Relaxed structures from a DFT study of the Si vacancy at the C core of the basal 90° Shockley partial in SiC (P63mc)

They can include metastable forms and reference structures, such as a clean host or a free molecule. Learned potentials proposed many of the starting structures, and made any amorphous part.

The defect in the dipole's cell (C448Si447), relaxed in r2SCAN:
895
Lattice="19.5304 -20.1947 -1.4829 17.7455 20.1947 1.5496 0 0 12.3107" pbc="T T T"
C 19.091 -17.973 -0.012
Si 20.885 -17.345 -0.005
C 20.971 -15.452 0.011
C 15.68 -15.43 -0.003
Si 17.453 -14.807 0.006
Si 22.761 -14.824 0.018
C 17.494 -12.914 0.022
C 22.807 -12.92 0.034
Si 15.732 -12.283 0.021
Si 21.035 -12.288 0.031
Si 26.379 -12.316 0.049
C 10.428 -10.406 0.032
C 15.737 -10.406 0.034
C 21.051 -10.394 0.044
Si 13.965 -9.787 0.035
Si 19.272 -9.766 0.042
C 8.656 -7.926 0.028
C 13.952 -7.913 0.05
C 31.816 -5.327 0.033
Si 6.979 -4.782 0.021
Si 28.183 -4.581 0.037
C 7.085 -2.877 0.01
C 33.737 -2.819 0.008
C 28.172 -2.606 0.002
Si 5.373 -2.223 -0.034
Si 31.968 -2.157 -0.013
Si 13.529 0.229 0.046
C 26.397 -10.4 0.054
Si 24.617 -9.749 0.052
C 19.256 -7.871 0.054
C 24.618 -7.833 0.063
C 29.974 -7.837 0.052
Si 10.43 -7.339 0.055
Si 15.709 -7.277 0.051
Si 21.027 -7.235 0.061
Si 26.402 -7.182 0.065
C 10.438 -5.486 0.085
C 15.67 -5.398 0.063
C 20.978 -5.344 0.076
C 26.388 -5.26 0.078
Si 12.186 -4.863 0.059
Si 17.414 -4.744 0.069
Si 22.745 -4.696 0.086
C 12.187 -3.019 0.061
C 17.314 -2.853 0.079
C 22.629 -2.802 0.113
Si 15.529 -2.248 0.073
Si 20.803 -2.191 0.1
Si 26.227 -2.076 0.127
C 15.321 -0.364 0.073
C 20.578 -0.308 0.116
Si 18.771 0.314 0.095
Si 10.507 -2.356 0.192
Si 24.043 0.37 0.183
C 25.838 -0.22 0.294
C 10.942 -0.467 0.696
C 29.617 -0.198 1.306
C 12.48 -0.491 1.408
C 8.442 -0.263 1.43
Si 4.76 0.31 1.44
C 9.9 0.313 1.393
Si 31.406 0.381 1.434
Si 18.234 -17.338 1.527
C 18.319 -15.446 1.544
Si 14.825 -14.781 1.538
C 4.462 -2.85 1.502
C 31 -2.766 1.537
Si 2.727 -2.206 1.492
Si 8.007 -2.241 1.532
Si 34.671 -2.192 1.542
Si 29.21 -2.056 1.503
C 2.934 -0.311 1.456
C 34.876 -0.297 1.505
Si 36.677 0.329 1.525
C 4.908 2.198 1.471
C 31.577 2.271 1.507
Si 6.728 2.793 1.481
Si 33.35 2.877 1.525
Si 28.157 3.022 1.528
C 6.792 4.69 1.508
C 28.17 4.871 1.545
Si 8.601 5.28 1.55
Si 29.94 5.451 1.546
C 8.624 7.209 1.546
C 12.201 9.755 1.546
Si 10.427 10.424 1.542
C 15.803 12.297 1.536
Si 17.59 12.926 1.539
Si 12.244 12.962 1.53
C 17.654 14.821 1.525
C 22.945 14.805 1.548
Si 14.103 15.476 1.514
Si 19.447 15.455 1.529
C 19.566 17.353 1.509
Si 17.817 17.993 1.498
C 23.639 -15.466 1.557
Si 20.1 -14.815 1.552
C 14.851 -12.899 1.557
C 20.146 -12.917 1.567
C 25.478 -12.942 1.584
Si 13.086 -12.273 1.557
Si 18.378 -12.289 1.565
Si 23.704 -12.293 1.578
C 13.086 -10.408 1.572
C 18.389 -10.402 1.578
C 23.723 -10.39 1.588
Si 11.313 -9.799 1.574
Si 16.615 -9.775 1.577
Si 21.941 -9.757 1.586
Si 27.29 -9.755 1.595
C 11.309 -7.936 1.589
C 16.597 -7.889 1.591
C 21.932 -7.854 1.598
C 27.298 -7.826 1.601
Si 7.787 -7.303 1.561
Si 13.068 -7.311 1.594
Si 18.359 -7.253 1.595
Si 23.71 -7.212 1.604
Si 29.082 -7.18 1.589
C 7.822 -5.429 1.559
C 13.046 -5.446 1.611
C 18.309 -5.366 1.609
C 23.671 -5.313 1.62
C 29.096 -5.244 1.578
Si 9.588 -4.836 1.623
Si 14.782 -4.783 1.605
Si 20.065 -4.72 1.617
Si 30.927 -4.668 1.568
Si 25.45 -4.648 1.627
C 14.707 -2.898 1.608
C 19.947 -2.828 1.635
Si 12.935 -2.337 1.595
Si 18.14 -2.213 1.627
C 17.922 -0.329 1.634
Si 16.102 0.282 1.626
C 10.25 1.827 1.597
C 15.92 2.175 1.605
C 21.241 2.228 1.628
C 26.422 2.392 1.635
Si 12.217 2.611 1.573
Si 17.684 2.821 1.61
Si 22.978 2.879 1.635
C 12.169 4.567 1.564
C 17.598 4.711 1.593
C 22.913 4.765 1.606
Si 13.978 5.267 1.575
Si 19.365 5.359 1.597
Si 24.656 5.439 1.597
C 13.967 7.192 1.564
C 19.331 7.254 1.582
C 24.639 7.311 1.583
C 29.948 7.321 1.565
Si 12.189 7.836 1.558
Si 17.547 7.867 1.574
Si 22.866 7.906 1.584
Si 28.175 7.929 1.569
C 17.548 9.761 1.56
C 22.861 9.783 1.574
Si 15.773 10.391 1.552
Si 21.094 10.408 1.565
Si 26.399 10.4 1.578
C 21.117 12.3 1.551
Si 22.892 12.918 1.557
C 9.655 -2.963 1.69
C 25.356 -2.748 1.663
Si 23.491 -2.158 1.658
C 23.217 -0.279 1.708
Si 21.415 0.336 1.662
Si 26.619 0.546 1.876
Si 28.827 0.547 2.809
Si 5.356 -2.223 3.035
C 5.588 -0.331 2.975
C 32.234 -0.269 2.987
Si 2.061 0.323 2.999
Si 7.414 0.291 2.982
Si 34.031 0.343 3.038
C 2.221 2.214 3.015
C 7.573 2.161 3.044
C 29 2.394 3.046
Si 4.028 2.834 3.02
C 16.9 17.358 3.039
C 19.091 -17.975 3.067
Si 20.885 -17.347 3.075
C 20.971 -15.453 3.09
C 15.68 -15.43 3.075
Si 17.454 -14.807 3.084
Si 22.761 -14.824 3.099
C 17.494 -12.914 3.1
C 22.807 -12.92 3.113
Si 15.732 -12.283 3.099
Si 21.035 -12.289 3.109
Si 26.381 -12.32 3.128
C 10.427 -10.406 3.109
C 15.736 -10.405 3.113
C 21.051 -10.394 3.121
C 26.398 -10.403 3.132
Si 13.964 -9.786 3.115
Si 19.272 -9.766 3.12
Si 24.618 -9.751 3.13
C 8.658 -7.924 3.101
C 13.95 -7.911 3.131
C 19.256 -7.871 3.133
C 24.619 -7.834 3.14
C 29.974 -7.838 3.129
Si 10.429 -7.328 3.124
Si 15.707 -7.274 3.132
Si 21.027 -7.235 3.139
Si 26.402 -7.182 3.142
C 10.431 -5.471 3.149
C 15.663 -5.396 3.147
C 31.816 -5.327 3.11
Si 6.973 -4.779 3.081
Si 12.166 -4.816 3.149
Si 17.405 -4.739 3.149
Si 28.183 -4.581 3.114
C 7.071 -2.88 3.05
C 33.738 -2.819 3.085
C 28.172 -2.606 3.08
Si 31.969 -2.157 3.064
C 15.17 -0.369 3.119
Si 13.236 0.193 3.118
C 13.162 2.088 3.116
C 34.196 2.234 3.063
Si 9.416 2.646 3.117
Si 14.962 2.761 3.127
Si 30.759 2.941 3.053
C 9.491 4.584 3.086
C 14.895 4.66 3.118
C 20.264 4.735 3.139
C 25.537 4.838 3.136
C 30.803 4.814 3.08
Si 11.285 5.236 3.103
Si 5.909 5.341 3.054
Si 16.679 5.324 3.124
Si 22.021 5.386 3.141
Si 27.293 5.472 3.095
C 11.296 7.177 3.093
C 16.653 7.228 3.111
C 21.991 7.275 3.124
C 27.29 7.334 3.106
Si 9.523 7.845 3.087
Si 14.864 7.838 3.102
Si 20.213 7.885 3.118
Si 25.517 7.926 3.118
C 14.874 9.746 3.089
C 9.534 9.772 3.08
C 20.21 9.773 3.104
C 25.514 9.79 3.117
Si 13.1 10.396 3.083
Si 18.438 10.4 3.095
Si 23.745 10.41 3.11
C 13.128 12.312 3.071
C 18.467 12.298 3.08
C 23.759 12.292 3.099
Si 14.922 12.933 3.071
Si 20.246 12.927 3.085
C 14.981 14.831 3.056
C 20.308 14.818 3.071
Si 22.091 15.448 3.077
Si 16.784 15.46 3.058
C 20.977 -5.344 3.154
C 26.388 -5.261 3.155
Si 22.744 -4.695 3.164
C 12.146 -2.941 3.161
C 17.289 -2.848 3.16
C 22.627 -2.801 3.191
Si 15.487 -2.242 3.157
Si 20.799 -2.191 3.178
Si 26.228 -2.076 3.205
C 20.573 -0.307 3.194
Si 18.761 0.313 3.172
C 18.593 2.205 3.152
C 23.86 2.262 3.18
Si 20.345 2.847 3.16
Si 25.562 2.975 3.172
Si 10.436 -2.237 3.264
Si 24.044 0.371 3.261
C 25.839 -0.22 3.371
C 29.618 -0.198 4.384
C 8.174 -0.411 4.483
C 2.903 -0.315 4.539
Si 4.711 0.304 4.529
Si 31.408 0.381 4.511
C 18 19.889 4.547
Si 18.233 -17.338 4.606
C 23.638 -15.465 4.639
C 18.318 -15.447 4.621
Si 14.824 -14.781 4.616
Si 20.099 -14.815 4.63
C 14.85 -12.899 4.634
C 20.145 -12.917 4.645
Si 13.085 -12.273 4.634
Si 18.378 -12.289 4.642
C 13.085 -10.407 4.649
Si 11.312 -9.795 4.649
Si 7.781 -7.311 4.634
C 7.805 -5.445 4.626
Si 30.928 -4.668 4.645
C 4.451 -2.86 4.575
C 31.001 -2.766 4.615
Si 7.915 -2.284 4.61
Si 2.718 -2.21 4.569
Si 34.672 -2.193 4.62
Si 29.21 -2.056 4.581
C 34.876 -0.298 4.583
Si 36.677 0.328 4.604
C 10.363 1.964 4.638
C 4.891 2.194 4.565
C 31.578 2.27 4.585
Si 6.711 2.797 4.589
Si 33.351 2.876 4.603
Si 28.158 3.022 4.606
C 12.186 4.594 4.646
C 6.787 4.692 4.601
C 28.17 4.871 4.623
Si 8.604 5.263 4.63
Si 29.94 5.451 4.623
C 8.626 7.2 4.624
C 13.971 7.199 4.643
C 29.948 7.321 4.642
Si 12.189 7.832 4.631
Si 17.546 7.865 4.648
Si 28.175 7.929 4.646
C 12.2 9.753 4.622
C 17.547 9.76 4.634
C 22.861 9.783 4.648
Si 10.427 10.423 4.618
Si 15.772 10.39 4.625
Si 21.094 10.408 4.641
C 15.803 12.296 4.611
C 21.116 12.299 4.627
Si 17.589 12.926 4.615
Si 22.89 12.918 4.634
Si 12.244 12.962 4.607
C 17.653 14.821 4.601
C 22.941 14.804 4.621
Si 14.103 15.476 4.591
Si 19.445 15.455 4.604
C 19.563 17.352 4.582
Si 17.815 17.992 4.574
C 25.477 -12.94 4.665
Si 23.704 -12.292 4.656
C 18.388 -10.401 4.655
C 23.723 -10.389 4.665
Si 16.614 -9.774 4.655
Si 21.941 -9.757 4.663
Si 27.291 -9.754 4.673
C 11.305 -7.931 4.662
C 16.596 -7.887 4.669
C 21.932 -7.854 4.675
C 27.298 -7.825 4.678
Si 13.063 -7.299 4.669
Si 18.358 -7.251 4.673
Si 23.711 -7.212 4.681
Si 29.082 -7.179 4.667
C 13.034 -5.43 4.689
C 18.306 -5.364 4.686
C 23.672 -5.313 4.697
C 29.097 -5.243 4.655
Si 9.568 -4.851 4.683
Si 14.771 -4.769 4.688
Si 20.062 -4.719 4.694
Si 25.451 -4.648 4.704
C 9.595 -2.999 4.741
C 14.679 -2.889 4.703
C 19.94 -2.826 4.711
C 25.356 -2.748 4.74
Si 12.898 -2.275 4.72
Si 18.127 -2.211 4.7
Si 23.492 -2.157 4.734
C 12.529 -0.454 4.714
C 17.887 -0.328 4.694
Si 16.04 0.279 4.677
Si 21.416 0.337 4.735
C 15.899 2.173 4.668
C 21.242 2.229 4.703
C 26.422 2.392 4.713
Si 12.207 2.653 4.657
Si 17.671 2.817 4.679
Si 22.979 2.88 4.712
C 17.592 4.708 4.666
C 22.913 4.765 4.683
Si 13.979 5.277 4.653
Si 19.361 5.357 4.671
Si 24.656 5.439 4.673
C 19.329 7.253 4.657
C 24.639 7.311 4.66
Si 22.866 7.906 4.659
Si 26.4 10.402 4.654
C 23.218 -0.279 4.784
Si 10.111 -0.007 4.764
Si 26.619 0.546 4.953
Si 28.828 0.547 5.886
Si 7.336 0.235 6
C 19.088 -17.975 6.147
C 7.024 -2.95 6.13
Si 5.33 -2.243 6.119
Si 31.97 -2.157 6.142
C 5.526 -0.346 6.068
C 32.235 -0.269 6.065
Si 2.055 0.321 6.088
Si 34.032 0.342 6.117
C 7.608 2.121 6.12
C 2.217 2.213 6.1
C 34.196 2.233 6.141
C 29 2.394 6.124
Si 4.023 2.833 6.108
Si 30.759 2.941 6.13
Si 5.909 5.344 6.138
C 13.128 12.314 6.148
Si 14.922 12.933 6.147
C 14.981 14.831 6.133
C 20.303 14.814 6.147
Si 16.785 15.459 6.136
C 16.9 17.358 6.117
Si 20.881 -17.346 6.156
C 20.969 -15.452 6.168
C 15.68 -15.43 6.152
Si 17.453 -14.807 6.161
Si 22.759 -14.822 6.177
C 17.493 -12.914 6.177
C 22.806 -12.919 6.191
Si 15.731 -12.282 6.176
Si 21.034 -12.288 6.187
Si 26.382 -12.316 6.206
C 10.427 -10.405 6.185
C 15.735 -10.404 6.19
C 21.051 -10.394 6.199
C 26.398 -10.399 6.21
Si 13.963 -9.784 6.19
Si 19.272 -9.766 6.197
Si 24.618 -9.749 6.207
C 8.652 -7.929 6.178
C 13.948 -7.908 6.204
C 19.257 -7.871 6.209
C 24.619 -7.833 6.218
C 29.974 -7.836 6.206
Si 10.424 -7.333 6.199
Si 15.705 -7.27 6.209
Si 21.027 -7.235 6.215
Si 26.402 -7.181 6.22
C 10.419 -5.48 6.224
C 15.661 -5.391 6.224
C 20.978 -5.344 6.229
C 26.388 -5.26 6.232
C 31.817 -5.327 6.188
Si 6.952 -4.82 6.156
Si 12.155 -4.817 6.232
Si 17.405 -4.737 6.227
Si 22.745 -4.695 6.24
Si 28.184 -4.581 6.191
C 17.291 -2.846 6.24
C 33.739 -2.82 6.163
C 28.173 -2.606 6.157
Si 15.493 -2.233 6.236
C 15.227 -0.354 6.238
Si 13.351 0.234 6.219
Si 18.757 0.314 6.233
C 13.196 2.13 6.203
C 18.59 2.207 6.22
Si 9.486 2.638 6.194
Si 14.979 2.784 6.204
Si 20.343 2.848 6.233
Si 25.561 2.975 6.249
C 9.503 4.588 6.178
C 14.91 4.68 6.195
C 20.264 4.736 6.214
C 25.537 4.838 6.213
C 30.803 4.814 6.157
Si 11.297 5.256 6.181
Si 16.688 5.334 6.2
Si 22.02 5.385 6.216
Si 27.293 5.472 6.172
C 11.298 7.189 6.172
C 16.659 7.235 6.189
C 21.991 7.274 6.2
C 27.29 7.334 6.183
Si 9.524 7.847 6.163
Si 14.871 7.849 6.177
Si 20.213 7.884 6.193
Si 25.517 7.926 6.195
C 9.534 9.773 6.157
C 14.877 9.753 6.165
C 20.208 9.771 6.179
C 25.513 9.79 6.192
Si 13.101 10.398 6.158
Si 18.437 10.399 6.171
Si 23.743 10.406 6.186
C 18.464 12.297 6.156
C 23.753 12.285 6.176
Si 20.242 12.924 6.161
Si 22.086 15.44 6.153
C 12.099 -2.941 6.263
C 22.628 -2.801 6.266
Si 10.338 -2.39 6.343
Si 20.8 -2.19 6.25
Si 26.228 -2.076 6.282
C 20.571 -0.307 6.262
Si 24.045 0.371 6.337
C 23.859 2.263 6.257
C 25.839 -0.22 6.448
C 9.813 -0.583 6.65
C 8.275 -0.549 7.373
C 29.617 -0.198 7.462
C 2.906 -0.315 7.632
Si 4.718 0.302 7.618
Si 31.407 0.381 7.589
C 4.905 2.194 7.644
C 17.996 19.887 7.631
Si 18.231 -17.337 7.684
C 23.638 -15.464 7.714
C 18.317 -15.446 7.699
Si 14.824 -14.781 7.693
Si 20.097 -14.813 7.707
C 14.85 -12.899 7.712
C 20.145 -12.916 7.722
C 25.478 -12.938 7.74
Si 13.085 -12.273 7.711
Si 18.377 -12.288 7.719
Si 23.703 -12.291 7.733
C 13.084 -10.407 7.725
C 18.388 -10.401 7.732
C 23.723 -10.388 7.743
Si 11.312 -9.796 7.727
Si 16.615 -9.775 7.731
Si 21.941 -9.756 7.741
C 11.304 -7.932 7.74
C 16.598 -7.888 7.743
Si 7.773 -7.328 7.715
Si 13.063 -7.304 7.744
Si 18.36 -7.252 7.748
Si 29.082 -7.178 7.744
C 7.791 -5.47 7.71
C 29.097 -5.243 7.733
Si 30.928 -4.668 7.723
C 4.447 -2.868 7.666
C 31.001 -2.766 7.692
Si 7.896 -2.377 7.667
Si 2.717 -2.212 7.655
Si 34.672 -2.193 7.699
Si 29.21 -2.056 7.658
C 34.876 -0.298 7.664
Si 36.677 0.328 7.687
C 15.923 2.187 7.746
C 31.577 2.27 7.662
Si 12.289 2.749 7.746
Si 6.742 2.785 7.653
Si 33.351 2.876 7.681
Si 28.157 3.022 7.683
C 6.797 4.687 7.676
C 12.222 4.652 7.728
C 17.602 4.717 7.744
C 28.17 4.871 7.7
Si 8.612 5.27 7.708
Si 14.006 5.312 7.731
Si 19.368 5.362 7.749
Si 29.94 5.451 7.701
C 8.628 7.206 7.703
C 13.983 7.221 7.721
C 19.333 7.256 7.734
C 24.639 7.311 7.737
C 29.947 7.32 7.72
Si 12.195 7.844 7.709
Si 17.551 7.871 7.725
Si 22.865 7.904 7.737
Si 28.175 7.93 7.723
C 12.202 9.761 7.699
C 17.548 9.763 7.711
C 22.859 9.779 7.725
Si 10.427 10.426 7.695
Si 15.773 10.394 7.703
Si 21.09 10.403 7.718
Si 26.398 10.399 7.731
C 15.802 12.299 7.689
C 21.108 12.292 7.704
Si 17.589 12.926 7.692
Si 22.881 12.905 7.711
Si 12.244 12.963 7.685
C 17.652 14.82 7.679
C 22.924 14.782 7.699
Si 14.104 15.476 7.669
Si 19.445 15.453 7.683
C 19.563 17.351 7.665
Si 17.814 17.991 7.655
Si 27.29 -9.751 7.75
C 21.932 -7.854 7.752
C 27.298 -7.823 7.756
Si 23.71 -7.212 7.759
C 13.036 -5.435 7.762
C 18.31 -5.366 7.761
C 23.672 -5.313 7.774
Si 9.558 -4.899 7.779
Si 14.77 -4.766 7.763
Si 20.066 -4.719 7.77
Si 25.451 -4.648 7.781
C 14.674 -2.876 7.778
C 19.95 -2.827 7.786
C 25.356 -2.747 7.817
Si 12.89 -2.274 7.794
Si 18.144 -2.21 7.773
Si 23.492 -2.157 7.81
C 12.578 -0.396 7.831
C 17.93 -0.325 7.773
Si 16.115 0.293 7.752
Si 21.414 0.337 7.809
C 10.492 2.077 7.779
C 21.239 2.229 7.778
C 26.421 2.392 7.791
Si 17.687 2.827 7.756
Si 22.977 2.879 7.788
C 22.912 4.766 7.76
Si 24.656 5.439 7.751
C 9.571 -3.073 7.859
C 23.216 -0.279 7.859
Si 10.717 0.19 8.016
Si 26.619 0.546 8.031
Si 7.514 0.218 9.012
Si 28.827 0.547 8.964
C 5.635 -0.346 9.114
C 32.233 -0.269 9.143
C 19.089 -17.973 9.223
Si 20.882 -17.344 9.23
C 20.969 -15.45 9.245
C 15.68 -15.43 9.23
Si 17.453 -14.806 9.239
Si 6.957 -4.824 9.245
C 7.041 -2.95 9.23
C 33.738 -2.82 9.241
C 28.172 -2.606 9.235
Si 5.353 -2.239 9.195
Si 31.969 -2.157 9.22
Si 2.064 0.322 9.171
Si 34.03 0.343 9.195
C 7.672 2.117 9.171
C 2.22 2.215 9.177
C 34.194 2.233 9.219
C 28.999 2.394 9.201
Si 4.027 2.835 9.178
Si 30.758 2.94 9.208
C 30.803 4.814 9.235
Si 5.91 5.345 9.208
Si 27.293 5.472 9.25
Si 9.524 7.855 9.241
C 9.534 9.778 9.235
C 14.879 9.759 9.245
Si 13.102 10.401 9.238
C 13.128 12.316 9.226
C 18.462 12.296 9.236
Si 14.923 12.933 9.226
Si 20.241 12.922 9.24
C 14.982 14.831 9.212
C 20.3 14.811 9.228
Si 22.083 15.432 9.235
Si 16.785 15.459 9.215
C 16.901 17.358 9.198
Si 22.759 -14.821 9.252
C 17.494 -12.914 9.255
C 22.806 -12.918 9.268
Si 15.731 -12.283 9.253
Si 21.034 -12.287 9.264
Si 26.38 -12.313 9.282
C 10.427 -10.406 9.264
C 15.737 -10.406 9.267
C 21.051 -10.394 9.276
C 26.397 -10.398 9.287
Si 13.965 -9.788 9.266
Si 19.272 -9.766 9.274
Si 24.617 -9.748 9.285
C 8.653 -7.929 9.26
C 13.952 -7.915 9.277
C 19.257 -7.871 9.286
C 24.618 -7.833 9.296
C 29.974 -7.835 9.284
Si 10.428 -7.342 9.286
Si 15.708 -7.274 9.282
Si 21.028 -7.235 9.293
Si 26.402 -7.181 9.298
C 10.427 -5.491 9.316
C 15.668 -5.394 9.293
C 20.979 -5.344 9.307
C 26.388 -5.26 9.31
C 31.817 -5.327 9.266
Si 12.163 -4.831 9.304
Si 17.412 -4.74 9.3
Si 22.746 -4.695 9.318
Si 28.183 -4.581 9.269
C 12.117 -2.951 9.331
C 17.309 -2.849 9.311
C 22.63 -2.801 9.344
Si 15.522 -2.235 9.302
Si 20.805 -2.191 9.329
C 15.307 -0.35 9.299
C 20.582 -0.307 9.343
Si 13.501 0.264 9.292
Si 18.777 0.316 9.315
C 13.247 2.156 9.289
C 18.596 2.209 9.302
C 23.858 2.262 9.335
Si 9.541 2.684 9.283
Si 15.018 2.807 9.287
Si 20.347 2.85 9.312
Si 25.561 2.975 9.327
C 9.518 4.616 9.265
C 14.928 4.698 9.275
C 20.266 4.738 9.294
C 25.537 4.838 9.291
Si 11.311 5.283 9.261
Si 16.701 5.344 9.279
Si 22.022 5.386 9.295
C 11.303 7.205 9.252
C 16.665 7.243 9.267
C 21.992 7.274 9.279
C 27.29 7.334 9.26
Si 14.878 7.859 9.257
Si 20.214 7.885 9.273
Si 25.517 7.925 9.273
C 20.208 9.77 9.259
C 25.513 9.788 9.271
Si 18.437 10.399 9.25
Si 23.74 10.4 9.265
C 23.746 12.275 9.254
Si 10.363 -2.394 9.414
Si 26.227 -2.076 9.36
Si 24.042 0.37 9.415
C 25.837 -0.22 9.526
C 9.97 -0.557 9.771
C 8.389 -0.509 10.468
C 29.617 -0.198 10.539
C 4.466 -2.855 10.746
Si 7.946 -2.341 10.748
Si 2.731 -2.208 10.732
Si 29.21 -2.056 10.736
C 2.95 -0.313 10.702
C 34.875 -0.297 10.741
Si 4.787 0.304 10.676
Si 31.406 0.381 10.667
C 4.918 2.194 10.706
C 31.577 2.27 10.74
Si 6.745 2.786 10.697
C 6.799 4.688 10.74
Si 14.104 15.476 10.747
C 19.565 17.351 10.748
Si 17.816 17.992 10.736
C 18.001 19.888 10.714
Si 18.232 -17.336 10.761
C 23.64 -15.465 10.787
C 18.318 -15.445 10.777
Si 14.824 -14.781 10.771
Si 20.098 -14.813 10.785
C 14.851 -12.899 10.789
C 20.145 -12.916 10.8
C 25.478 -12.941 10.815
Si 13.086 -12.274 10.789
Si 18.378 -12.288 10.797
Si 23.703 -12.292 10.81
C 13.087 -10.408 10.803
C 18.389 -10.401 10.81
C 23.723 -10.389 10.821
Si 11.313 -9.8 10.807
Si 16.615 -9.775 10.809
Si 21.941 -9.756 10.819
Si 27.29 -9.752 10.828
C 11.309 -7.937 10.822
C 16.597 -7.889 10.82
C 21.932 -7.854 10.831
C 27.298 -7.824 10.834
Si 7.78 -7.315 10.797
Si 13.071 -7.316 10.818
Si 18.36 -7.253 10.826
Si 23.71 -7.212 10.837
Si 29.082 -7.179 10.823
C 13.052 -5.454 10.828
C 7.807 -5.447 10.798
C 18.312 -5.367 10.839
C 29.096 -5.243 10.811
Si 14.785 -4.779 10.835
Si 20.067 -4.721 10.848
Si 30.928 -4.668 10.801
C 14.714 -2.891 10.841
C 31 -2.766 10.77
Si 12.949 -2.304 10.845
Si 34.671 -2.192 10.777
C 12.749 -0.414 10.829
Si 16.142 0.293 10.84
Si 36.675 0.33 10.763
C 15.933 2.186 10.834
Si 12.319 2.769 10.828
Si 17.694 2.829 10.84
Si 33.35 2.877 10.758
Si 28.157 3.022 10.761
C 12.232 4.662 10.805
C 17.604 4.718 10.825
C 22.912 4.766 10.839
C 28.17 4.871 10.778
Si 8.607 5.285 10.78
Si 14.014 5.318 10.809
Si 19.37 5.363 10.83
Si 24.656 5.439 10.829
Si 29.94 5.451 10.778
C 8.626 7.213 10.781
C 13.985 7.224 10.797
C 19.334 7.257 10.815
C 24.639 7.311 10.816
C 29.948 7.32 10.798
Si 12.197 7.846 10.791
Si 17.551 7.872 10.807
Si 22.866 7.904 10.817
Si 28.175 7.929 10.801
C 12.202 9.762 10.78
C 17.549 9.764 10.793
C 22.859 9.779 10.806
Si 10.428 10.427 10.774
Si 15.773 10.394 10.785
Si 21.091 10.404 10.797
Si 26.398 10.398 10.811
C 15.803 12.299 10.77
C 21.109 12.292 10.783
Si 17.589 12.926 10.772
Si 22.882 12.904 10.79
Si 12.244 12.963 10.763
C 17.653 14.82 10.759
C 22.927 14.783 10.781
Si 19.446 15.453 10.764
C 23.672 -5.313 10.853
Si 9.579 -4.875 10.869
Si 25.451 -4.648 10.86
C 19.954 -2.828 10.865
C 25.356 -2.748 10.895
Si 18.151 -2.213 10.852
Si 23.492 -2.158 10.89
C 17.944 -0.328 10.856
C 23.217 -0.279 10.94
Si 21.416 0.337 10.892
C 10.534 2.078 10.878
C 21.24 2.229 10.859
C 26.421 2.392 10.868
Si 22.978 2.879 10.867
C 9.622 -3.027 10.961
Si 10.995 0.207 11.078
Si 26.618 0.546 11.109
Si 28.826 0.547 12.041
Si 7.564 0.271 12.128
C 5.682 -0.334 12.209
C 32.233 -0.269 12.22
Si 2.072 0.324 12.235
C 2.224 2.216 12.247
C 7.642 2.151 12.226
Si 4.032 2.835 12.246
Si 34.029 0.343 12.272
C 34.195 2.234 12.297
C 28.999 2.394 12.279
Si 9.475 2.696 12.317
Si 30.758 2.94 12.286
C 9.505 4.614 12.335
C 30.803 4.814 12.313
Si 5.91 5.343 12.28
Si 11.3 5.265 12.338
Si 27.293 5.472 12.328
C 11.299 7.194 12.329
C 16.66 7.238 12.346
C 27.29 7.334 12.338
Si 14.871 7.849 12.34
Si 9.523 7.853 12.32
C 9.534 9.777 12.313
C 14.877 9.753 12.326
C 20.209 9.772 12.339
Si 13.101 10.399 12.318
Si 18.438 10.4 12.33
Si 23.743 10.405 12.344
C 13.128 12.314 12.305
C 18.465 12.298 12.315
C 23.753 12.284 12.333
Si 14.922 12.933 12.305
Si 20.244 12.925 12.319
C 14.981 14.831 12.29
C 20.307 14.816 12.307
Si 22.092 15.441 12.314
Si 16.785 15.459 12.293
C 16.899 17.358 12.275
C 13.239 2.117 12.365
C 18.596 2.207 12.386
C 23.859 2.262 12.414
Si 15.01 2.793 12.374
Si 20.347 2.848 12.394
Si 25.561 2.975 12.405
C 14.918 4.683 12.353
C 20.266 4.736 12.374
C 25.537 4.838 12.369
Si 16.694 5.338 12.361
Si 22.022 5.386 12.375
C 21.992 7.274 12.358
Si 20.214 7.885 12.353
Si 25.517 7.925 12.352
C 25.513 9.789 12.351
C 18.006 19.89 13.783
